Relaxed structures: P63/mmc Ti3Al(0001) on Fm-3m ZrO2(111)

3 cells of Ti3Al(0001) on 7 of ZrO2(111), with [01-10] along [2-31]; the film is strained by −4.4% and −4.4% in the plane and +2.3% along its normal. The learned potential PET-MAD placed the film on the substrate, for up to three pairs of terminations. DFT then relaxed up to 6 Å on each side of the interface, with the rest of the substrate held and the rest of the film rigid, and the same atoms of each slab alone.

The interface (15 Al, 98 O, 45 Ti and 49 Zr atoms), relaxed in r2SCAN+rVV10:
207
Lattice="-1.7963 9.3339 0 -7.1852 -6.2226 0 0 0 44.8" pbc="T T F"
O -7.182 -4.148 7.115
O -5.386 -1.037 7.115
O -1.793 -1.037 7.115
O -7.182 2.074 7.115
O -3.59 2.074 7.115
O -5.386 5.186 7.115
O -1.793 5.186 7.115
Zr -5.391 -3.12 7.909
Zr -7.187 -0.008 7.909
Zr -3.594 -0.008 7.909
Zr -5.391 3.103 7.909
Zr -1.798 3.103 7.909
Zr -3.594 6.214 7.909
Zr -1.798 9.326 7.909
O -7.183 -2.076 8.649
O -3.591 -2.076 8.649
O -5.387 1.035 8.649
O -1.794 1.035 8.649
O -7.183 4.146 8.649
O -3.591 4.146 8.649
O -1.794 7.258 8.649
O -5.388 -3.113 10.057
O -7.184 -0.002 10.057
O -3.592 -0.002 10.057
O -5.388 3.109 10.057
O -1.796 3.109 10.057
O -3.592 6.221 10.057
O -1.796 9.332 10.057
Zr -7.19 -2.076 10.802
Zr -3.597 -2.076 10.802
Zr -5.393 1.035 10.802
Zr -1.801 1.035 10.802
Zr -7.19 4.146 10.802
Zr -3.597 4.146 10.802
Zr -1.801 7.257 10.802
O -7.184 -4.15 11.531
O -5.388 -1.039 11.531
O -1.796 -1.039 11.531
O -7.184 2.073 11.531
O -3.592 2.072 11.531
O -5.388 5.184 11.531
O -1.796 5.184 11.531
O -7.185 -2.074 13.001
O -3.593 -2.074 13.001
O -5.389 1.037 13.001
O -1.796 1.037 13.001
O -7.185 4.148 13.001
O -3.593 4.148 13.001
O -1.796 7.26 13.001
Zr -7.185 -4.148 13.734
Zr -5.389 -1.037 13.734
Zr -1.796 -1.037 13.734
Zr -7.185 2.074 13.734
Zr -3.593 2.074 13.734
Zr -5.389 5.186 13.734
Zr -1.796 5.186 13.734
O -5.389 -3.111 14.468
O -7.185 0 14.468
O -3.593 0 14.468
O 0 0 14.468
O -5.389 3.111 14.468
O -1.796 3.111 14.468
O -3.593 6.223 14.468
O -7.185 -4.148 15.934
O -5.389 -1.037 15.934
O -1.796 -1.037 15.934
O -7.185 2.074 15.934
O -3.593 2.074 15.934
O -5.389 5.186 15.934
O -1.796 5.186 15.934
Zr -5.389 -3.111 16.668
Zr -7.185 0 16.668
Zr -3.593 0 16.668
Zr 0 0 16.668
Zr -5.389 3.111 16.668
Zr -1.796 3.111 16.668
Zr -3.593 6.223 16.668
O -7.185 -2.074 17.401
O -3.593 -2.074 17.401
O -5.389 1.037 17.401
O -1.796 1.037 17.401
O -7.185 4.148 17.401
O -3.593 4.148 17.401
O -1.796 7.26 17.401
O -5.389 -3.111 18.868
O -7.185 0 18.868
O -3.593 0 18.868
O 0 0 18.868
O -5.389 3.111 18.868
O -1.796 3.111 18.868
O -3.593 6.223 18.868
Zr -7.185 -2.074 19.601
Zr -3.593 -2.074 19.601
Zr -5.389 1.037 19.601
Zr -1.796 1.037 19.601
Zr -7.185 4.148 19.601
Zr -3.593 4.148 19.601
Zr -1.796 7.26 19.601
O -7.185 -4.148 20.335
O -5.389 -1.037 20.335
O -1.796 -1.037 20.335
O -7.185 2.074 20.335
O -3.593 2.074 20.335
O -5.389 5.186 20.335
O -1.796 5.186 20.335
O -7.229 -2.065 21.746
O -3.573 -2.09 21.819
O -5.413 1.057 21.846
O -1.796 1.069 21.839
O -7.172 4.132 21.794
O -3.574 4.169 21.756
O -1.767 7.227 21.755
Zr -1.8 5.183 22.426
Zr -7.185 -4.201 22.547
Zr -5.444 -1.076 22.547
Zr -7.172 2.063 22.545
Zr -3.595 2.108 22.538
Zr -5.424 5.247 22.524
Zr -1.751 -1.055 22.563
O -5.513 -3.117 23.173
O -3.6 -0.022 23.185
O -8.914 3.008 23.208
O -5.324 3.261 23.253
O -7.263 -0.07 23.371
O -1.79 3.205 23.363
O -3.502 6.212 23.356
O -5.266 -1.148 24.727
O -3.734 1.983 24.709
O -7.229 -4.425 24.814
O -1.783 -0.843 24.752
O -6.897 2.127 24.827
O -5.595 5.44 24.797
Zr -3.612 -0.01 25.319
Zr -5.291 3.474 25.402
Zr -1.852 2.835 25.541
Zr -5.724 -3.125 25.578
Zr -6.923 0.043 25.62
Zr -8.78 2.822 25.597
O -3.233 4.396 25.629
Zr -3.756 6.42 25.614
O -7.559 -1.94 25.703
O -1.728 6.867 25.679
O -3.396 -1.665 26.697
O -7.132 4.068 26.74
O -5.132 0.462 26.805
O -2.33 1.017 26.75
O -4.444 2.873 27.129
Ti -7.551 -1.842 27.839
Ti -1.913 6.779 27.83
Ti -3.116 4.262 27.876
Ti -4.824 -1.214 28.143
Ti -2.081 -0.65 28.108
Al -1.24 1.938 28.244
Ti -3.927 1.402 28.27
Al -4.808 6.13 28.329
Ti -5.788 -3.839 28.364
Al -6.585 0.841 28.354
Ti -8.261 2.957 28.4
Ti -5.735 3.623 28.409
Al -1.801 5.062 30.373
Ti -6.287 -0.691 30.533
Al -3.595 -0.153 30.506
Ti -0.941 0.452 30.511
Ti -2.707 2.494 30.517
Ti -3.563 7.121 30.509
Ti -7.217 -3.244 30.587
Ti -4.427 -2.753 30.552
Ti -8.085 1.394 30.62
Ti -5.451 1.891 30.575
Ti -4.486 4.538 30.624
Al -7.199 4.019 30.664
Ti -5.688 -3.796 32.919
Ti -7.522 -1.689 32.918
Ti -4.783 -1.156 32.918
Ti -2.133 -0.652 32.918
Al -6.596 0.897 32.918
Ti -3.891 1.39 32.919
Al -1.208 1.934 32.918
Ti -8.376 2.993 32.918
Ti -5.725 3.496 32.918
Ti -2.987 4.03 32.918
Al -4.8 6.082 32.918
Ti -2.095 6.575 32.919
Ti -7.209 -3.265 35.296
Ti -4.477 -2.738 35.298
Ti -6.299 -0.636 35.297
Al -3.6 -0.139 35.26
Ti -0.91 0.401 35.297
Ti -8.07 1.411 35.298
Ti -5.413 1.921 35.296
Ti -2.681 2.448 35.298
Al -7.193 4.009 35.26
Ti -4.503 4.549 35.297
Al -1.804 5.047 35.26
Ti -3.617 7.106 35.296
Ti -5.683 -3.841 37.597
Ti -7.556 -1.674 37.597
Ti -4.748 -1.135 37.597
Ti -2.167 -0.637 37.597
Ti -3.886 1.345 37.597
Ti -8.341 3.014 37.597
Ti -5.76 3.511 37.597
Ti -2.952 4.051 37.597
Ti -2.09 6.53 37.597
Al -6.595 0.896 37.705
Al -1.206 1.933 37.705
Al -4.799 6.081 37.705

The strained slab of P63/mmc Ti3Al(0001) alone (15 Al and 45 Ti atoms), relaxed in r2SCAN+rVV10:
60
Lattice="-1.7963 9.3339 0 -7.1852 -6.2226 0 0 0 23.04" pbc="T T F"
Al -6.606 0.934 6.721
Al -1.217 1.971 6.721
Al -4.81 6.12 6.721
Ti -7.53 -1.649 6.832
Ti -2.141 -0.612 6.832
Ti -5.734 3.537 6.832
Ti -5.702 -3.788 6.872
Ti -4.775 -1.103 6.873
Ti -3.906 1.398 6.872
Ti -8.367 3.046 6.873
Ti -2.978 4.083 6.873
Ti -2.11 6.583 6.872
Ti -7.215 -3.241 9.131
Ti -4.469 -2.71 9.147
Ti -6.3 -0.594 9.131
Ti -0.911 0.443 9.131
Ti -8.062 1.439 9.147
Ti -5.418 1.944 9.131
Ti -2.673 2.476 9.147
Ti -4.503 4.592 9.131
Ti -3.622 7.13 9.131
Al -3.596 -0.109 9.172
Al -7.189 4.039 9.172
Al -1.8 5.076 9.172
Ti -5.686 -3.764 11.52
Ti -7.52 -1.657 11.519
Ti -4.781 -1.124 11.52
Ti -2.131 -0.62 11.519
Al -6.595 0.929 11.519
Ti -3.89 1.422 11.52
Al -1.206 1.966 11.519
Ti -8.374 3.025 11.52
Ti -5.724 3.528 11.519
Ti -2.985 4.062 11.52
Al -4.799 6.114 11.519
Ti -2.094 6.607 11.52
Ti -7.208 -3.233 13.898
Ti -4.476 -2.706 13.9
Ti -6.298 -0.604 13.899
Al -3.599 -0.107 13.862
Ti -0.909 0.433 13.899
Ti -8.068 1.443 13.9
Ti -5.412 1.952 13.898
Ti -2.679 2.48 13.9
Al -7.191 4.041 13.862
Ti -4.501 4.581 13.899
Al -1.802 5.078 13.862
Ti -3.615 7.138 13.898
Ti -5.681 -3.809 16.198
Ti -7.555 -1.643 16.198
Ti -4.747 -1.103 16.198
Ti -2.166 -0.605 16.198
Ti -3.885 1.376 16.198
Ti -8.339 3.046 16.198
Ti -5.758 3.543 16.198
Ti -2.95 4.083 16.198
Ti -2.088 6.562 16.198
Al -6.594 0.927 16.307
Al -1.205 1.964 16.307
Al -4.797 6.113 16.307
